Relaxed crystal structures

MgTi5O8 (F-43m), relaxed in r2SCAN:
{"group": "F-43m", "cell": {"a": 8.477}, "sites": [["Mg", "4a", 0, 0, 0], ["Ti", "4c", 0.25, 0.25, 0.25], ["Ti", "16e", 0.6205, 0.6205, 0.6205], ["O", "16e", 0.3755, 0.3755, 0.3755], ["O", "16e", 0.8653, 0.8653, 0.8653]]}

Ti4O3NF4 (P4/mmm), relaxed in r2SCAN:
{"group": "P4/mmm", "cell": {"a": 5.72, "c": 3.922}, "sites": [["Ti", "4j", 0.242, 0.242, 0], ["N", "1a", 0, 0, 0], ["O", "2f", 0, 0.5, 0], ["O", "1c", 0.5, 0.5, 0], ["F", "4k", 0.2525, 0.2525, 0.5]]}

Ti3O2NF3 (Cmmm), relaxed in r2SCAN:
{"group": "Cmmm", "cell": {"a": 12.185, "b": 4.033, "c": 3.922}, "sites": [["Ti", "2b", 0.5, 0, 0], ["Ti", "4g", 0.1579, 0, 0], ["N", "2a", 0, 0, 0], ["O", "4g", 0.3328, 0, 0], ["F", "2c", 0.5, 0, 0.5], ["F", "4h", 0.1685, 0, 0.5]]}

Ti2O2F (I4/mmm), no spin, relaxed in r2SCAN:
{"group": "I4/mmm", "cell": {"a": 2.92, "c": 12.099}, "sites": [["Ti", "4e", 0, 0, 0.1638], ["O", "4e", 0, 0, 0.3405], ["F", "2a", 0, 0, 0]]}

Ti2ONF2 (P4/mmm), relaxed in r2SCAN:
{"group": "P4/mmm", "cell": {"a": 4.036, "c": 3.932}, "sites": [["Ti", "2f", 0, 0.5, 0], ["N", "1a", 0, 0, 0], ["O", "1c", 0.5, 0.5, 0], ["F", "2e", 0, 0.5, 0.5]]}

Ti8O5N3F8 (P4/mmm), relaxed in r2SCAN:
{"group": "P4/mmm", "cell": {"a": 5.714, "c": 7.853}, "sites": [["Ti", "4j", 0.2422, 0.2422, 0], ["Ti", "4k", 0.2501, 0.2501, 0.5], ["N", "1a", 0, 0, 0], ["N", "2e", 0, 0.5, 0.5], ["O", "2f", 0, 0.5, 0], ["O", "1c", 0.5, 0.5, 0], ["O", "1b", 0, 0, 0.5], ["O", "1d", 0.5, 0.5, 0.5], ["F", "8r", 0.2514, 0.2514, 0.2484]]}

Ti8O5N3F8 (P4/mmm), relaxed in PBEsol:
{"group": "P4/mmm", "cell": {"a": 5.693, "c": 7.831}, "sites": [["Ti", "4j", 0.2429, 0.2429, 0], ["Ti", "4k", 0.25, 0.25, 0.5], ["N", "1a", 0, 0, 0], ["N", "2e", 0, 0.5, 0.5], ["O", "2f", 0, 0.5, 0], ["O", "1c", 0.5, 0.5, 0], ["O", "1b", 0, 0, 0.5], ["O", "1d", 0.5, 0.5, 0.5], ["F", "8r", 0.2515, 0.2515, 0.2484]]}

Ti8O5N3F8 (Pmmm), relaxed in r2SCAN:
{"group": "Pmmm", "cell": {"a": 5.703, "b": 5.734, "c": 7.845}, "sites": [["Ti", "4y", 0.2425, 0.2428, 0], ["Ti", "4z", 0.25, 0.2396, 0.5], ["N", "1a", 0, 0, 0], ["N", "1c", 0, 0, 0.5], ["N", "1d", 0.5, 0, 0.5], ["O", "1b", 0.5, 0, 0], ["O", "1e", 0, 0.5, 0], ["O", "1f", 0.5, 0.5, 0], ["O", "1g", 0, 0.5, 0.5], ["O", "1h", 0.5, 0.5, 0.5], ["F", "8A", 0.2516, 0.2557, 0.2486]]}

Ti8O5N3F8 (Pm), relaxed in r2SCAN:
{"group": "Pm", "cell": {"a": 4.816, "b": 12.052, "c": 4.74, "beta": 89.88}, "sites": [["Ti", "1a", 0.29, 0, 0], ["Ti", "2c", 0.2889, 0.2553, -0.0037], ["Ti", "1b", 0.3032, 0.5, -0.028], ["Ti", "2c", 0.702, 0.1197, 0.493], ["Ti", "2c", 0.7058, 0.3789, 0.4992], ["N", "1a", 0.5601, 0, 0.2742], ["O", "2c", 0.5587, 0.2478, 0.2886], ["O", "1b", 0.5643, 0.5, 0.266], ["O", "2c", 0.4402, 0.1299, 0.7835], ["N", "2c", 0.4327, 0.3734, 0.7701], ["F", "1a", 0.951, 0, 0.6854], ["F", "2c", 0.9446, 0.2507, 0.6832], ["F", "1b", 0.952, 0.5, 0.6892], ["F", "2c", 0.0456, 0.127, 0.1885], ["F", "2c", 0.0483, 0.3774, 0.1823]]}

TiNF (Pmn21), no spin, relaxed in r2SCAN:
{"group": "Pmn2_1", "cell": {"a": 3.051, "b": 4.701, "c": 4.766}, "sites": [["Ti", "2a", 0, 0.3051, 0], ["N", "2a", 0, 0.5407, 0.3261], ["F", "2a", 0, 0.9611, 0.6974]]}
